Relaxed structures: R-3m GeSb2Te4(0001) on C2/c GdNbO4(010)

5 cells of GeSb2Te4(0001) on 3 of GdNbO4(010), with [10-10] along [102]; the film is strained by +4.6% and −1.2% in the plane and −1.8% along its normal. The learned potential PET-MAD placed the film on the substrate, for up to three pairs of terminations. DFT then relaxed up to 6 Å on each side of the interface, with the rest of the substrate held and the rest of the film rigid, and the same atoms of each slab alone.

The interface (24 Gd, 10 Ge, 24 Nb, 96 O, 20 Sb and 40 Te atoms), relaxed in r2SCAN+rVV10:
214
Lattice="5.4927 5.3099 0 -9.7922 5.3099 0 0 0 61.44" pbc="T T F"
O -4.947 4.219 6.953
O 0.148 4.219 6.953
O -6.989 6.413 6.952
O -1.894 6.413 6.952
O 3.201 6.413 6.952
O -4.549 9.529 6.953
Gd -3.622 2.656 7.939
Gd 1.473 2.656 7.939
Gd -3.224 7.966 7.939
Nb -5.971 5.312 7.998
Nb -0.876 5.312 7.998
Nb 4.219 5.312 7.998
O -0.046 1.275 8.819
O -7.194 4.035 8.814
O -2.099 4.035 8.814
O 2.996 4.035 8.814
O -4.743 6.585 8.819
O 0.352 6.585 8.819
O -4.59 3.988 9.63
O 0.505 3.988 9.63
O -7.348 6.632 9.629
O -2.253 6.632 9.629
O 2.842 6.632 9.629
O -4.192 9.298 9.63
Nb -8.519 5.311 10.401
Nb -3.424 5.311 10.401
Nb 1.671 5.312 10.401
Gd -1.073 2.656 10.643
Gd -5.771 7.965 10.643
Gd -0.675 7.966 10.643
O 0.057 0.846 11.519
O -7.301 4.465 11.516
O -2.206 4.465 11.516
O 2.889 4.465 11.516
O -4.641 6.155 11.519
O 0.454 6.156 11.519
O -2.429 1.815 12.393
O -4.816 3.495 12.393
O 0.279 3.495 12.393
O -7.126 7.125 12.393
O -2.031 7.125 12.393
O -4.418 8.805 12.393
Gd -5.971 5.31 13.288
Gd -0.876 5.31 13.288
Gd 4.219 5.31 13.288
Nb -3.622 2.655 13.535
Nb 1.473 2.655 13.535
Nb -3.225 7.965 13.535
O 0.322 1.356 14.356
O -2.472 3.954 14.356
O 2.623 3.954 14.356
O -4.375 6.666 14.356
O 0.72 6.666 14.356
O -2.074 9.264 14.356
O -2.226 1.356 15.06
O -5.019 3.954 15.06
O 0.076 3.954 15.06
O -6.923 6.665 15.06
O -1.828 6.666 15.06
O -4.621 9.264 15.06
Nb -1.075 2.655 15.881
Nb -5.772 7.965 15.881
Nb -0.677 7.965 15.881
Gd -8.518 5.31 16.128
Gd -3.424 5.31 16.128
Gd 1.671 5.31 16.128
O 0.119 1.815 17.023
O -2.268 3.495 17.023
O 2.826 3.495 17.023
O -4.579 7.125 17.023
O 0.517 7.125 17.023
O -1.871 8.805 17.023
O -4.777 4.47 17.9
O 0.318 4.47 17.9
O -7.165 6.15 17.9
O -2.07 6.15 17.9
O 3.025 6.15 17.9
O -4.38 9.78 17.9
Gd -3.622 2.655 18.796
Gd 1.473 2.655 18.796
Gd -3.225 7.965 18.796
Nb -5.971 5.31 19.042
Nb -0.876 5.31 19.042
Nb 4.219 5.31 19.042
O -0.123 1.299 19.863
O -7.122 4.01 19.863
O -2.027 4.011 19.863
O 3.068 4.011 19.863
O -4.82 6.609 19.863
O 0.275 6.609 19.863
O -4.574 4.011 20.568
O 0.521 4.011 20.568
O -7.368 6.609 20.568
O -2.273 6.609 20.568
O 2.822 6.609 20.568
O -4.176 9.321 20.568
Nb -8.518 5.31 21.389
Nb -3.424 5.31 21.389
Nb 1.671 5.31 21.389
Gd -1.075 2.655 21.635
Gd -5.772 7.965 21.635
Gd -0.677 7.965 21.635
O 0.08 0.84 22.53
O -7.325 4.47 22.53
O -2.23 4.47 22.53
O 2.865 4.47 22.53
O -4.617 6.15 22.53
O 0.478 6.15 22.53
O -2.424 1.809 23.435
O -4.819 3.5 23.43
O 0.279 3.501 23.411
O -7.125 7.116 23.417
O -2.031 7.12 23.416
O -4.422 8.813 23.429
Gd -5.971 5.312 24.311
Gd -0.876 5.309 24.304
Gd 4.219 5.308 24.317
Nb -3.624 2.655 24.566
Nb 1.469 2.653 24.55
Nb -3.219 7.966 24.558
O 0.29 1.356 25.344
O 2.654 3.949 25.337
O -2.443 3.958 25.344
O -4.405 6.668 25.341
O 0.691 6.66 25.343
O -2.043 9.267 25.347
O -4.926 3.935 26.148
O 0.161 3.939 26.098
O -7.003 6.667 26.115
O -1.919 6.688 26.11
O -4.54 9.262 26.145
O -2.314 1.367 26.162
Nb -1.067 2.66 26.918
Nb -5.776 7.961 26.911
Nb -0.683 7.963 26.919
Gd -8.51 5.321 27.107
Gd -3.409 5.324 27.098
Gd 1.65 5.287 27.097
O -0.041 1.632 28.017
O 2.98 3.674 28.003
O -2.037 3.752 28.009
O -4.769 6.909 28.008
O 0.286 6.867 28.005
O -1.677 9.023 28.019
Te 0.374 4.042 30.446
Te -3.867 2.908 30.532
Te 4.499 4.985 30.502
Te -6.737 6.066 30.476
Te -2.528 7.01 30.474
Sb 2.691 3.237 32.062
Sb -0.155 6.427 32.09
Sb -1.504 2.157 32.195
Sb -4.264 5.351 32.198
Sb -2.954 9.652 32.203
Te 0.886 1.395 34.112
Te -1.941 4.596 34.114
Te 2.269 5.735 34.115
Te -6.089 3.566 34.186
Te -4.743 7.813 34.166
Ge -3.697 2.847 35.795
Ge 0.458 3.909 35.795
Ge 4.614 4.971 35.795
Ge -6.516 6.033 35.795
Ge -2.36 7.095 35.795
Te -1.36 2.127 37.46
Te 2.796 3.189 37.46
Te -4.178 5.313 37.46
Te -0.023 6.375 37.46
Te -2.841 9.561 37.46
Sb 0.981 1.424 39.439
Sb -5.993 3.547 39.439
Sb -1.838 4.609 39.439
Sb 2.318 5.672 39.439
Sb -4.656 7.796 39.439
Te -3.638 2.83 41.101
Te 0.517 3.892 41.101
Te 4.673 4.954 41.101
Te -6.457 6.016 41.101
Te -2.301 7.078 41.101
Te -1.427 2.137 43.989
Te 2.729 3.199 43.989
Te -4.245 5.323 43.989
Te -0.089 6.385 43.989
Te -2.908 9.571 43.989
Sb 0.923 1.432 45.655
Sb -6.051 3.555 45.655
Sb -1.895 4.617 45.655
Sb 2.261 5.679 45.655
Sb -4.713 7.803 45.655
Te -3.709 2.84 47.634
Te 0.447 3.902 47.634
Te 4.602 4.964 47.634
Te -6.527 6.026 47.634
Te -2.371 7.088 47.634
Ge -1.373 2.139 49.305
Ge 2.783 3.201 49.305
Ge -4.191 5.325 49.305
Ge -0.036 6.387 49.305
Ge -2.854 9.573 49.305
Te 1.027 1.414 50.937
Te -5.947 3.538 50.937
Te -1.791 4.6 50.937
Te 2.364 5.662 50.937
Te -4.61 7.786 50.937
Sb -3.574 2.832 52.92
Sb 0.581 3.894 52.92
Sb 4.737 4.956 52.92
Sb -6.392 6.018 52.92
Sb -2.237 7.08 52.92
Te -1.197 2.107 54.582
Te 2.958 3.169 54.582
Te -4.016 5.293 54.582
Te 0.14 6.355 54.582
Te -2.679 9.541 54.582

The strained slab of R-3m GeSb2Te4(0001) alone (10 Ge, 20 Sb and 40 Te atoms), relaxed in r2SCAN+rVV10:
70
Lattice="5.4927 5.3099 0 -9.7922 5.3099 0 0 0 38.4" pbc="T T F"
Te -3.849 2.888 7.149
Te 0.307 3.95 7.149
Te 4.462 5.012 7.149
Te -6.667 6.074 7.149
Te -2.512 7.136 7.149
Sb -1.49 2.164 8.81
Sb 2.666 3.226 8.81
Sb -4.308 5.35 8.81
Sb -0.153 6.412 8.81
Sb -2.971 9.598 8.81
Te 0.898 1.448 10.791
Te -6.076 3.572 10.791
Te -1.92 4.634 10.791
Te 2.235 5.696 10.791
Te -4.739 7.82 10.791
Ge -3.693 2.856 12.448
Ge 0.462 3.918 12.448
Ge 4.618 4.98 12.448
Ge -6.512 6.042 12.448
Ge -2.356 7.104 12.448
Te -1.356 2.136 14.113
Te 2.8 3.198 14.113
Te -4.174 5.322 14.113
Te -0.019 6.383 14.113
Te -2.837 9.569 14.113
Sb 0.985 1.432 16.092
Sb -5.989 3.556 16.092
Sb -1.834 4.618 16.092
Sb 2.322 5.68 16.092
Sb -4.652 7.804 16.092
Te -3.635 2.839 17.754
Te 0.521 3.901 17.754
Te 4.677 4.963 17.754
Te -6.453 6.025 17.754
Te -2.297 7.087 17.754
Te -1.423 2.146 20.642
Te 2.733 3.208 20.642
Te -4.241 5.332 20.642
Te -0.085 6.394 20.642
Te -2.904 9.58 20.642
Sb 0.927 1.44 22.308
Sb -6.046 3.564 22.308
Sb -1.891 4.626 22.308
Sb 2.265 5.688 22.308
Sb -4.709 7.812 22.308
Te -3.705 2.849 24.287
Te 0.451 3.911 24.287
Te 4.606 4.973 24.287
Te -6.523 6.035 24.287
Te -2.367 7.097 24.287
Ge -1.369 2.148 25.958
Ge 2.787 3.21 25.958
Ge -4.187 5.334 25.958
Ge -0.032 6.396 25.958
Ge -2.85 9.582 25.958
Te 1.031 1.423 27.59
Te -5.943 3.547 27.59
Te -1.788 4.609 27.59
Te 2.368 5.671 27.59
Te -4.606 7.795 27.59
Sb -3.57 2.841 29.573
Sb 0.585 3.903 29.573
Sb 4.741 4.965 29.573
Sb -6.388 6.027 29.573
Sb -2.233 7.089 29.573
Te -1.193 2.115 31.235
Te 2.962 3.177 31.235
Te -4.012 5.301 31.235
Te 0.144 6.363 31.235
Te -2.675 9.549 31.235
